Relaxed surfaces of Ba2ReLiO6 (Fm-3m)

Miller indices refer to the conventional cell with roughly a = 8.1 Å. A slab's termination, or an adsorbate's site, needn't be the most stable one. Unless it was free, the lattice is the bulk crystal's, which may come from another functional.

A (111) slab (12 Ba, 6 Li, 36 O and 6 Re atoms), relaxed in r2SCAN:
60
Lattice="5.7437 0 0 0 9.9484 0 0 0 29.8692" pbc="T T F"
Li 0 3.303 8.51
O 1.518 4.16 9.102
O 4.225 4.16 9.102
O 2.872 6.469 9.118
O 0 1.586 9.162
Ba 2.872 1.59 9.249
Ba 0 6.703 9.193
O 1.332 9.206 9.204
O 4.411 9.206 9.204
Re 2.872 4.967 10.134
Re 0 0.004 10.195
O 1.328 0.794 11.34
O 4.416 0.794 11.34
O 2.872 3.427 11.274
O 1.538 5.722 11.258
O 4.205 5.722 11.258
O 0 8.415 11.331
Ba 2.872 8.292 11.407
Ba 0 3.313 11.506
Li 2.872 1.639 12.602
Li 0 6.665 12.635
Ba 2.872 4.977 13.713
Ba 0 9.946 13.725
O 0 4.853 13.846
O 1.543 7.52 13.846
O 4.201 7.52 13.846
O 1.331 2.551 13.853
O 4.413 2.551 13.853
O 2.872 9.825 13.853
Re 0 3.316 14.935
Re 2.872 8.29 14.935
O 0 1.779 16.023
O 1.331 4.081 16.016
O 4.413 4.081 16.016
O 2.872 6.756 16.016
O 1.543 9.061 16.024
O 4.201 9.061 16.024
Ba 0 6.634 16.144
Ba 2.872 1.655 16.156
Li 0 9.916 17.234
Li 2.872 4.993 17.267
Ba 0 3.319 18.363
O 1.328 5.838 18.529
O 4.416 5.838 18.529
O 0 8.165 18.538
Ba 2.872 8.289 18.462
O 1.538 0.91 18.611
O 4.205 0.91 18.611
O 2.872 3.205 18.596
Re 2.872 1.666 19.735
Re 0 6.628 19.674
Ba 2.872 5.042 20.62
O 0 5.047 20.707
O 1.332 7.374 20.666
O 4.411 7.374 20.666
Ba 0 9.877 20.676
O 2.872 0.163 20.751
O 1.518 2.472 20.767
O 4.225 2.472 20.767
Li 0 3.329 21.359

A (110) slab (8 Ba, 4 Li, 24 O and 4 Re atoms), relaxed in r2SCAN:
40
Lattice="5.7437 0 0 0 8.1228 0 0 0 27.075" pbc="T T F"
O 1.383 0 7.994
O 4.361 0 7.994
Re 0 0 9.113
O 0 1.886 9.292
Ba 2.872 1.863 9.345
O 0 6.237 9.292
Ba 2.872 6.26 9.345
Li 0 4.061 9.642
O 1.341 0 10.617
O 4.403 0 10.617
O 1.575 4.061 10.673
O 4.169 4.061 10.673
Li 2.872 0 12.067
Ba 0 1.943 12.071
O 2.872 2.184 12.078
Re 2.872 4.061 12.071
O 2.872 5.938 12.078
Ba 0 6.18 12.071
O 1.526 4.061 13.346
O 4.218 4.061 13.346
O 1.346 0 13.729
O 4.398 0 13.729
Re 0 0 15.004
O 0 1.877 14.997
Ba 2.872 2.118 15.004
Li 0 4.061 15.008
Ba 2.872 6.004 15.004
O 0 6.246 14.997
O 1.297 0 16.402
O 4.447 0 16.402
O 1.531 4.061 16.458
O 4.213 4.061 16.458
Li 2.872 0 17.433
Ba 0 2.198 17.73
Ba 0 5.924 17.73
O 2.872 2.175 17.783
O 2.872 5.947 17.783
Re 2.872 4.061 17.962
O 1.489 4.061 19.081
O 4.255 4.061 19.081

A (331) slab (12 Ba, 6 Li, 36 O and 6 Re atoms), relaxed in r2SCAN with the first 21 atoms held:
60
Lattice="5.7437 0 0 2.8719 12.5181 0 0 0 27.706" pbc="T T F"
Li 2.872 1.977 11.99
O 1.542 6.235 12.352
O 4.202 6.235 12.352
Ba 0 0 12.455
O 5.744 12.372 12.49
Re 5.744 10.542 12.921
Ba 2.872 8.565 13.387
O 5.744 8.711 13.353
O 1.33 2.33 13.491
O 4.414 2.33 13.491
Li 5.744 6.588 13.853
O 4.414 10.847 14.216
O 7.073 10.847 14.216
Ba 2.872 4.612 14.319
O 5.744 4.466 14.353
Re 5.744 2.635 14.785
O 5.744 0.805 15.216
Ba 2.872 0.659 15.251
O 4.202 6.942 15.354
O 7.286 6.942 15.354
Li 2.872 11.2 15.717
O 1.387 0.904 8.018
O 4.357 0.904 8.018
O 5.744 3.011 8.849
Ba 2.872 3.159 8.842
Re 5.744 1.198 9.099
Ba 5.744 12.03 9.731
O 1.537 5.632 9.791
O 4.207 5.632 9.791
O 2.872 11.899 9.754
Li 2.872 10.043 10.504
O 1.348 1.547 10.567
O 4.396 1.547 10.567
Ba 5.744 7.689 10.707
O 2.872 7.814 10.676
Re 2.872 5.939 10.979
Ba 5.744 3.867 11.391
O 2.872 4.107 11.499
O 4.429 10.21 11.621
O 7.058 10.21 11.621
O 1.306 2.958 16.15
O 4.438 2.958 16.15
Ba 5.744 9.361 16.102
O 2.872 9.052 16.268
Re 2.872 7.22 16.68
Ba 5.744 5.376 16.916
O 2.872 5.385 17.074
Li 2.872 3.12 17.195
O 4.408 11.573 17.175
O 7.08 11.573 17.175
Ba 5.744 1.122 17.949
O 2.872 1.208 18.041
O 4.228 7.531 17.953
O 7.26 7.531 17.953
Re 5.744 11.923 18.611
Li 5.744 8.18 18.832
Ba 2.872 10.013 18.821
O 5.744 10.023 18.876
O 4.365 12.148 19.718
O 7.122 12.148 19.718

A (531) slab (16 Ba, 8 Li, 48 O and 8 Re atoms), relaxed in r2SCAN with the first 34 atoms held:
80
Lattice="9.9484 0 0 -1.6581 9.8093 0 0 0 27.954" pbc="T T F"
O 6.51 2.003 11.816
Ba 1.658 1.962 11.892
O 0.768 6.732 11.917
O 5.742 6.918 12.019
Re 0 5.045 12.235
O 4.206 3.171 12.452
O 9.181 3.358 12.553
Ba 8.29 8.128 12.579
O 3.439 8.086 12.655
Li 8.29 1.401 12.922
O 1.535 4.526 13.189
Ba 6.632 4.484 13.265
O 5.742 9.254 13.29
O 0.768 9.441 13.392
Re 4.974 7.567 13.608
O -0.768 5.694 13.825
O 4.206 5.88 13.926
O 0.123 0.799 14.028
Ba 4.974 0.841 13.952
Li 3.316 3.924 14.295
Ba 1.658 7.007 14.638
O 6.51 7.048 14.562
O 2.426 1.967 14.663
O 7.4 2.154 14.765
Re 1.658 0.28 14.981
O 4.206 8.216 15.198
Ba 0 3.363 15.325
O -0.768 8.403 15.299
O 5.097 3.322 15.401
Li 8.29 6.446 15.668
O 1.535 9.57 15.935
O 7.4 4.49 16.036
Ba 6.632 9.529 16.011
O 2.426 4.676 16.138
O -0.705 9.091 8.019
O 8.434 0.488 8.567
Ba 3.343 0.412 8.753
O 0.801 1.666 9.198
O 5.701 1.822 9.325
Li 1.661 3.286 9.335
Ba 0.233 6.956 9.345
Re 8.252 9.738 9.396
O 2.525 7.944 9.661
O 7.547 8.054 9.832
Ba 8.264 2.854 9.945
O 3.412 3.093 9.907
O 5.778 4.253 10.547
O -0.128 9.282 10.535
Ba 4.894 9.264 10.541
O 0.783 4.428 10.558
Li 6.803 6.237 10.556
Re 4.974 2.597 10.838
O 9.179 0.635 11.061
O 4.172 0.886 11.199
O 8.442 5.54 11.204
Ba 3.305 5.705 11.234
Li 1.672 8.751 11.596
Re 6.634 2.767 16.41
O 0.919 0.924 16.597
O 5.82 1.115 16.634
O 0.083 5.824 16.651
Ba 4.958 5.879 16.771
Li 3.417 8.817 16.915
O 8.196 2.266 17.277
Ba 3.342 2.462 17.302
O 2.342 7.025 17.339
O 7.429 7.282 17.579
Re 1.635 5.342 17.814
O 5.884 3.502 17.906
Ba -0.085 8.241 17.921
O 0.826 3.616 17.978
Li -0.099 1.779 18.069
O 5.084 8.29 18.067
O 3.13 4.808 18.626
Ba 8.223 4.931 18.614
O 7.706 9.56 18.862
O 0.672 6.018 19.18
Re 6.473 8.295 19.209
O 6.937 6.838 20.07
O 5.678 9.114 20.487

A (310) slab (16 Ba, 8 Li, 48 O and 8 Re atoms), relaxed in r2SCAN:
80
Lattice="8.1228 0 0 0 12.8433 0 0 0 25.9797" pbc="T T F"
O 0 7.613 6.824
O 4.061 12.385 8.071
Re 0 7.85 8.524
Ba 2.229 1.42 8.683
Ba 5.894 1.42 8.683
O 1.853 7.66 8.674
O 6.27 7.66 8.674
Li 4.061 8.007 8.739
O 4.061 3.169 8.94
O 0 3.171 9.232
O 0 9.506 9.204
O 4.061 9.83 9.226
Re 4.061 11.578 9.688
Ba 2.139 5.094 9.773
Ba 5.984 5.094 9.773
O 0 6.538 9.846
O 2.198 11.673 9.839
O 5.925 11.673 9.839
Li 0 11.547 9.994
O 0 0.803 10.332
O 4.061 0.56 10.479
O 4.061 7.042 10.536
Re 0 2.568 11.033
Li 4.061 2.61 11.01
O 1.881 2.58 11.06
O 6.242 2.58 11.06
Ba 2.086 9.084 11.057
Ba 6.037 9.084 11.057
O 0 4.326 11.65
O 4.061 10.977 11.585
O 4.061 4.657 11.729
O 0 10.893 11.87
Ba 2.087 0.007 12.329
Ba 6.036 0.007 12.329
O 2.183 6.427 12.295
Re 4.061 6.431 12.335
O 5.94 6.427 12.295
Li 0 6.29 12.457
O 0 1.887 12.767
O 4.061 8.192 12.981
O 0 8.504 12.999
O 4.061 1.966 13.213
Li 4.061 10.406 13.523
Re 0 10.265 13.644
Ba 1.975 3.846 13.651
Ba 6.148 3.846 13.651
O 1.878 10.27 13.685
O 6.244 10.27 13.685
O 4.061 5.804 14.109
O 0 12.039 14.25
O 4.061 12.37 14.33
O 0 5.72 14.395
O 2.18 1.273 14.92
Re 4.061 1.285 14.947
O 5.943 1.273 14.92
Ba 1.976 7.612 14.922
Ba 6.147 7.612 14.922
Li 0 1.243 14.97
O 0 9.654 15.443
O 0 3.293 15.501
O 4.061 3.05 15.648
Li 4.061 5.149 15.985
O 1.864 5.023 16.141
O 6.259 5.023 16.141
O 4.061 10.159 16.134
Ba 1.923 11.603 16.207
Ba 6.2 11.603 16.207
Re 0 5.119 16.292
O 4.061 0.682 16.748
O 0 6.866 16.754
O 4.061 7.19 16.775
O 0 0.684 17.04
Li 0 8.69 17.241
Ba 1.833 2.433 17.296
Ba 6.29 2.433 17.296
O 2.208 9.036 17.306
O 5.915 9.036 17.306
Re 4.061 8.846 17.456
O 0 4.311 17.908
O 4.061 9.083 19.156

A (210) slab (12 Ba, 6 Li, 36 O and 6 Re atoms), relaxed in r2SCAN:
60
Lattice="8.1228 0 0 -4.0614 9.0816 0 0 0 26.6979" pbc="T T F"
O -0.271 6.789 7.479
O 0.208 3.858 7.798
Ba 1.684 8.52 7.973
Re -0.067 5.405 8.56
O 4.334 1.215 8.841
O -1.903 5.294 8.789
O 1.692 5.938 8.826
O -0.109 0.802 8.924
Li 4.354 5.645 9.148
Ba 2.228 2.408 9.422
Ba 6.164 2.732 9.774
O 4.104 7.354 9.852
O -0.042 5.126 10.402
O 1.877 0.03 10.643
O 4.014 4.381 10.633
O 2.161 8.976 10.636
Re -4.035 9.056 10.555
Li 4.198 0.326 10.651
O -0.032 1.694 11.393
Ba 2.058 6.347 11.504
Ba -2.056 6.395 11.594
O 4.067 1.912 11.681
O 4.061 8.293 12.328
O 2.156 3.619 12.367
Re 4.017 3.631 12.398
O 5.913 3.672 12.37
Li 0.055 3.512 12.526
O 0.001 7.995 12.527
O 4.03 5.352 13.152
Ba 1.964 0.915 13.33
Ba 6.145 0.9 13.321
O 0.018 5.545 13.499
O 4.046 2.902 14.124
Li 3.993 7.385 14.125
O -0.014 2.605 14.323
O -1.865 7.225 14.281
Re 0.031 7.266 14.253
O 1.892 7.278 14.285
O -0.02 8.985 14.97
Ba 6.104 4.502 15.057
Ba 1.99 4.551 15.147
O 0.018 0.122 15.258
Li 3.911 1.49 16
O 6.232 1.786 16.008
O 1.887 1.921 16.015
O 0.034 6.516 16.018
Re -0.04 1.841 16.096
O 4.09 5.771 16.249
O -0.056 3.543 16.799
Ba -2.117 8.165 16.877
Ba 1.82 8.489 17.229
Li -0.306 5.252 17.503
O 0.095 1.013 17.727
O 3.775 0.601 17.81
O 2.355 4.959 17.825
O -2.172 5.603 17.862
Re 4.115 5.492 18.091
Ba 2.364 2.377 18.678
O 3.84 7.039 18.853
O 4.319 4.108 19.172
